Relaxed surfaces of MnMo3 (Pm-3n)

Miller indices refer to the conventional cell with roughly a = 4.9 Å. A slab's termination, or an adsorbate's site, needn't be the most stable one. Unless it was free, the lattice is the bulk crystal's, which may come from another functional.

A (100) slab (16 Mn and 48 Mo atoms), relaxed in r2SCAN with the first 32 atoms held:
64
Lattice="6.9728 0 0 0 6.9733 0 0 0 33.0957" pbc="T T F"
Mo 1.743 1.743 12.227
Mo 5.23 5.23 12.227
Mn 0 0 13.459
Mo 4.355 0.881 13.461
Mo 6.105 2.606 13.461
Mn 3.486 3.487 13.459
Mo 0.868 4.367 13.461
Mo 2.618 6.092 13.461
Mo 1.743 1.743 14.701
Mo 5.23 5.23 14.701
Mn 3.486 0 15.923
Mo 6.103 0.87 15.931
Mo 4.356 2.616 15.931
Mn 0 3.487 15.923
Mo 2.617 4.357 15.931
Mo 0.87 6.103 15.931
Mo 1.743 1.743 17.164
Mo 5.23 5.23 17.164
Mn 0 0 18.406
Mo 4.356 0.87 18.398
Mo 6.103 2.616 18.398
Mn 3.486 3.487 18.406
Mo 0.87 4.357 18.398
Mo 2.617 6.103 18.398
Mo 1.743 1.743 19.628
Mo 5.23 5.23 19.628
Mn 3.486 0 20.87
Mo 6.105 0.881 20.868
Mo 4.355 2.606 20.868
Mn 0 3.487 20.87
Mo 2.618 4.367 20.868
Mo 0.868 6.092 20.868
Mo 1.743 1.743 7.426
Mo 5.23 5.23 7.426
Mn 0 0 8.405
Mn 3.486 3.487 8.405
Mo 4.356 0.872 8.583
Mo 6.103 2.615 8.583
Mo 0.87 4.358 8.583
Mo 2.617 6.102 8.583
Mo 1.743 1.743 9.735
Mo 5.23 5.23 9.735
Mn 3.486 0 10.998
Mo 6.108 0.88 10.974
Mo 4.351 2.607 10.974
Mn 0 3.487 10.998
Mo 2.621 4.366 10.974
Mo 0.865 6.094 10.974
Mo 1.743 1.743 22.109
Mo 5.23 5.23 22.109
Mn 0 0 23.288
Mo 4.347 0.871 23.311
Mo 6.113 2.615 23.311
Mn 3.486 3.487 23.288
Mo 0.86 4.358 23.311
Mo 2.626 6.102 23.311
Mo 1.743 1.743 24.638
Mo 5.23 5.23 24.638
Mo 6.092 0.849 25.593
Mo 4.367 2.638 25.593
Mo 2.605 4.335 25.593
Mo 0.881 6.125 25.593
Mn 3.486 0 25.919
Mn 0 3.487 25.919

A (100) slab (16 Mn and 48 Mo atoms), relaxed in r2SCAN:
64
Lattice="6.9728 0 0 0 6.9733 0 0 0 34.3289" pbc="T T F"
Mo 5.229 5.229 7.456
Mn 0.031 0.026 8.391
Mn 3.457 3.461 8.391
Mo 4.41 0.828 8.686
Mo 6.05 2.66 8.686
Mo 0.855 4.388 8.695
Mo 2.633 6.071 8.695
Mo 1.744 1.744 9.653
Mo 5.23 5.23 9.754
Mn 3.485 0.002 11.033
Mo 6.11 0.87 10.992
Mo 4.35 2.617 10.993
Mn 0.002 3.484 11.033
Mo 2.627 4.36 11.007
Mo 0.86 6.1 11.007
Mo 1.744 1.743 12.187
Mo 5.23 5.23 12.265
Mn 0.006 0.008 13.461
Mo 4.355 0.884 13.462
Mo 6.105 2.603 13.462
Mn 3.481 3.478 13.461
Mo 0.876 4.366 13.466
Mo 2.61 6.094 13.466
Mo 1.743 1.743 14.687
Mo 5.23 5.23 14.699
Mo 6.099 0.867 15.928
Mo 4.36 2.619 15.928
Mn 6.972 3.488 15.926
Mo 2.615 4.355 15.93
Mo 0.871 6.105 15.93
Mn 3.488 6.972 15.926
Mo 1.743 1.743 17.151
Mo 5.23 5.23 17.178
Mn 0.001 0.001 18.403
Mo 4.358 0.868 18.399
Mo 6.101 2.619 18.399
Mn 3.485 3.485 18.403
Mo 0.874 4.354 18.401
Mo 2.613 6.106 18.4
Mo 1.743 1.743 19.63
Mo 5.229 5.23 19.642
Mo 6.096 0.879 20.863
Mo 4.362 2.607 20.863
Mn 6.967 3.495 20.868
Mo 2.618 4.37 20.866
Mo 0.868 6.089 20.867
Mn 3.492 6.965 20.868
Mo 1.743 1.743 22.064
Mo 5.229 5.23 22.142
Mo 4.345 0.873 23.322
Mo 6.113 2.614 23.322
Mn 3.487 3.489 23.296
Mo 0.863 4.356 23.337
Mo 2.622 6.104 23.336
Mn 6.971 6.971 23.296
Mo 1.742 1.744 24.575
Mo 5.229 5.23 24.676
Mo 6.118 0.902 25.634
Mo 4.339 2.585 25.634
Mo 2.563 4.314 25.643
Mo 0.923 6.146 25.643
Mn 6.942 3.512 25.938
Mn 3.516 6.947 25.938
Mo 1.744 1.743 26.873

A (210) slab (24 Mn and 72 Mo atoms), relaxed in r2SCAN with the first 36 atoms held:
96
Lattice="9.8614 0 0 0.0003 11.0371 0 0 0 27.2592" pbc="T T F"
Mn 2.465 7.732 11.147
Mn 7.396 7.732 11.147
Mo 2.465 3.325 11.701
Mo 7.395 3.325 11.701
Mo 4.921 1.668 12.257
Mo 9.852 1.668 12.257
Mn -0.001 4.426 12.251
Mn 4.93 4.426 12.251
Mo 0 7.188 12.255
Mo 4.931 7.188 12.255
Mo 1.234 9.946 12.253
Mo 3.695 9.947 12.252
Mo 6.165 9.946 12.253
Mo 8.626 9.947 12.252
Mo 2.465 5.538 12.807
Mo 7.395 5.538 12.807
Mn 2.465 1.122 13.357
Mn 7.395 1.122 13.357
Mo 2.465 7.742 13.907
Mo 7.395 7.742 13.907
Mo 0.008 0.571 14.455
Mo 4.939 0.571 14.455
Mo 1.228 3.323 14.466
Mo 3.701 3.331 14.45
Mo 6.158 3.323 14.466
Mo 8.632 3.331 14.45
Mo 4.93 6.089 14.457
Mo 9.86 6.089 14.457
Mn -0.001 8.853 14.462
Mn 4.93 8.853 14.462
Mo 2.465 9.945 15.007
Mo 7.395 9.945 15.007
Mn 2.465 5.529 15.558
Mn 7.395 5.529 15.558
Mo 2.464 1.122 16.113
Mo 7.395 1.122 16.113
Mo 2.429 5.362 7.534
Mo 7.36 5.362 7.534
Mn 0.002 6.692 7.642
Mn 4.933 6.692 7.642
Mo 4.899 3.945 7.93
Mo 9.83 3.945 7.93
Mo 1.224 1.093 8.021
Mo 3.723 1.128 8.046
Mo 6.155 1.093 8.021
Mo 8.654 1.128 8.046
Mo 0.02 9.544 7.982
Mo 4.951 9.544 7.982
Mo 2.463 7.614 8.452
Mo 7.394 7.614 8.452
Mn 2.445 3.26 8.875
Mn 7.376 3.26 8.875
Mo 2.474 9.91 9.373
Mo 7.405 9.91 9.373
Mo 4.926 2.801 10.045
Mo 9.857 2.801 10.045
Mo 3.704 5.521 10.027
Mo 8.635 5.521 10.027
Mo 0.003 8.261 9.999
Mo 4.934 8.261 9.999
Mo 1.223 5.523 10.056
Mo 6.153 5.523 10.056
Mn 0.011 11.03 10.114
Mn 4.942 11.03 10.114
Mo 2.463 1.092 10.62
Mo 7.394 1.092 10.62
Mn 4.929 2.218 16.604
Mn 9.86 2.218 16.604
Mo 4.927 5.014 16.707
Mo 9.857 5.014 16.707
Mo 1.223 7.747 16.689
Mo 3.699 7.741 16.674
Mo 6.153 7.747 16.689
Mo 8.63 7.741 16.674
Mo 0.006 10.459 16.677
Mo 4.936 10.459 16.677
Mo 2.461 3.369 17.213
Mo 7.392 3.369 17.213
Mn 2.501 10.009 17.845
Mn 7.431 10.009 17.845
Mo 2.441 5.61 18.285
Mo 7.372 5.61 18.285
Mo 1.211 1.107 18.722
Mo 6.141 1.107 18.722
Mo 3.699 1.172 18.734
Mo 8.63 1.172 18.734
Mo 4.851 3.722 18.759
Mo 9.781 3.722 18.759
Mo 0.05 9.335 18.786
Mo 4.98 9.335 18.786
Mn 4.908 6.553 19.095
Mn 9.838 6.553 19.095
Mo 2.458 7.89 19.176
Mo 7.388 7.89 19.176
Mn 2.383 3.346 20.002
Mn 7.314 3.346 20.002

A (110) slab (24 Mn and 72 Mo atoms), relaxed in r2SCAN with the first 32 atoms held:
96
Lattice="6.9728 0 0 0 19.7489 0 0 0 24.1695" pbc="T T F"
Mn 3.486 2.461 10.777
Mn 0 4.945 10.777
Mn 3.486 7.409 10.777
Mn 0 9.872 10.777
Mn 3.486 12.336 10.777
Mn 0 14.819 10.777
Mn 3.486 17.283 10.777
Mn 0 19.746 10.777
Mo 0.87 2.47 11.647
Mo 2.617 4.936 11.647
Mo 0.87 12.344 11.647
Mo 2.617 14.811 11.647
Mo 2.618 -0.001 11.657
Mo 0.868 7.407 11.657
Mo 2.618 9.874 11.657
Mo 0.868 17.281 11.657
Mo 5.23 1.24 12.52
Mo 5.23 3.703 12.52
Mo 5.23 6.166 12.52
Mo 5.23 8.64 12.52
Mo 5.23 11.114 12.52
Mo 5.23 13.577 12.52
Mo 5.23 16.04 12.52
Mo 5.23 18.515 12.52
Mo 0.868 -0.001 13.382
Mo 2.617 2.47 13.393
Mo 0.87 4.936 13.393
Mo 2.618 7.407 13.382
Mo 0.868 9.874 13.382
Mo 2.617 12.344 13.393
Mo 0.87 14.811 13.393
Mo 2.618 17.281 13.382
Mn 3.481 0.013 7.208
Mn 6.956 2.461 7.23
Mn 3.504 4.945 7.23
Mn 0.005 7.393 7.208
Mn 3.481 9.887 7.208
Mn 6.956 12.335 7.23
Mn 3.504 14.82 7.23
Mn 0.005 17.268 7.208
Mo 4.281 7.43 8.241
Mo 6.178 9.85 8.241
Mo 4.281 17.305 8.241
Mo 6.178 19.724 8.241
Mo 4.283 2.471 8.254
Mo 6.177 4.935 8.254
Mo 4.283 12.346 8.254
Mo 6.177 14.809 8.254
Mo 1.739 1.233 9.106
Mo 1.743 3.703 9.11
Mo 1.748 6.173 9.106
Mo 1.743 8.64 9.114
Mo 1.739 11.108 9.106
Mo 1.743 13.577 9.11
Mo 1.748 16.047 9.106
Mo 1.743 18.515 9.114
Mo 4.39 0.002 9.847
Mo 6.069 7.404 9.847
Mo 4.39 9.877 9.847
Mo 6.069 17.278 9.847
Mo 6.067 2.469 9.872
Mo 4.392 4.937 9.872
Mo 6.067 12.344 9.872
Mo 4.392 14.811 9.872
Mn 6.941 2.475 14.22
Mn 3.518 4.931 14.22
Mn 6.943 7.413 14.218
Mn 3.516 9.867 14.218
Mn 6.941 12.35 14.22
Mn 3.518 14.805 14.22
Mn 6.943 17.288 14.218
Mn 3.516 19.741 14.218
Mo 6.073 0.008 15.266
Mo 4.376 2.455 15.251
Mo 6.083 4.951 15.251
Mo 4.386 7.398 15.266
Mo 6.073 9.882 15.266
Mo 4.376 12.33 15.251
Mo 6.083 14.825 15.251
Mo 4.386 17.273 15.266
Mo 1.739 1.231 15.833
Mo 1.748 6.175 15.833
Mo 1.743 8.64 15.84
Mo 1.739 11.106 15.833
Mo 1.748 16.049 15.833
Mo 1.743 18.515 15.84
Mo 1.743 3.703 15.86
Mo 1.743 13.577 15.86
Mo 6.291 2.585 16.693
Mo 4.168 4.821 16.693
Mo 6.288 7.496 16.697
Mo 4.171 9.784 16.697
Mo 6.291 12.459 16.693
Mo 4.168 14.696 16.693
Mo 6.288 17.37 16.697
Mo 4.171 19.659 16.697

A (221) slab (16 Mn and 48 Mo atoms, net moment 5.6 μB), relaxed in r2SCAN with the first 24 atoms held:
64
Lattice="6.9728 0 0 -3.4864 10.472 0 0 0 27.3208" pbc="T T F"
Mo 1.743 4.073 11.398
Mo 4.356 2.623 11.811
Mo -0.868 7.856 11.819
Mn 0 10.471 11.808
Mo 1.743 6.406 12.222
Mn 0 2.341 12.635
Mo -0.868 4.956 12.624
Mo -2.617 10.189 12.632
Mo 1.743 8.739 13.045
Mo 4.355 7.282 13.446
Mo 2.617 2.043 13.453
Mn 3.486 4.664 13.455
Mo 5.23 0.589 13.865
Mo 0.868 4.369 14.285
Mn 0 6.987 14.275
Mo -0.87 9.608 14.278
Mo 5.23 2.912 14.685
Mo 0.87 1.462 15.099
Mo 2.618 6.695 15.107
Mn 3.486 9.31 15.096
Mo -1.743 5.245 15.509
Mn 3.486 1.18 15.923
Mo 2.618 3.795 15.912
Mo 0.87 9.028 15.919
Mo 5.395 2.864 7.647
Mn -0.014 9.312 7.669
Mo 0.632 6.539 7.865
Mo 2.571 1.758 7.957
Mo 5.231 5.17 8.207
Mn 0.012 1.014 8.432
Mo 0.899 3.834 8.484
Mo 2.756 8.807 8.601
Mo -1.734 7.48 9.09
Mo 4.323 0.888 9.337
Mn 3.473 3.589 9.342
Mo 2.537 6.193 9.295
Mo -1.736 9.849 9.76
Mo 0.917 8.442 10.127
Mo -0.831 3.181 10.157
Mn -0.007 5.791 10.227
Mo 1.746 1.747 10.526
Mo 6.109 0.3 10.969
Mo 4.327 5.518 10.987
Mn 3.486 8.151 11.037
Mo -1.735 7.588 16.326
Mn -0.001 3.513 16.714
Mo 0.843 6.136 16.737
Mo 6.106 0.885 16.77
Mo -1.751 9.939 17.161
Mn 3.511 5.821 17.469
Mo 4.388 3.188 17.604
Mo 2.674 8.44 17.564
Mo 1.694 1.815 18.027
Mo 4.264 0.313 18.339
Mn 0.045 8.137 18.417
Mo -0.926 5.475 18.453
Mo 1.749 4.221 18.705
Mo -0.732 2.771 19.119
Mo -2.445 7.761 19.056
Mo 1.818 6.551 19.331
Mn 3.343 10.45 19.329
Mo -1.041 10.145 19.713
Mo 4.189 5.01 19.809
Mn 3.507 2.342 20.086
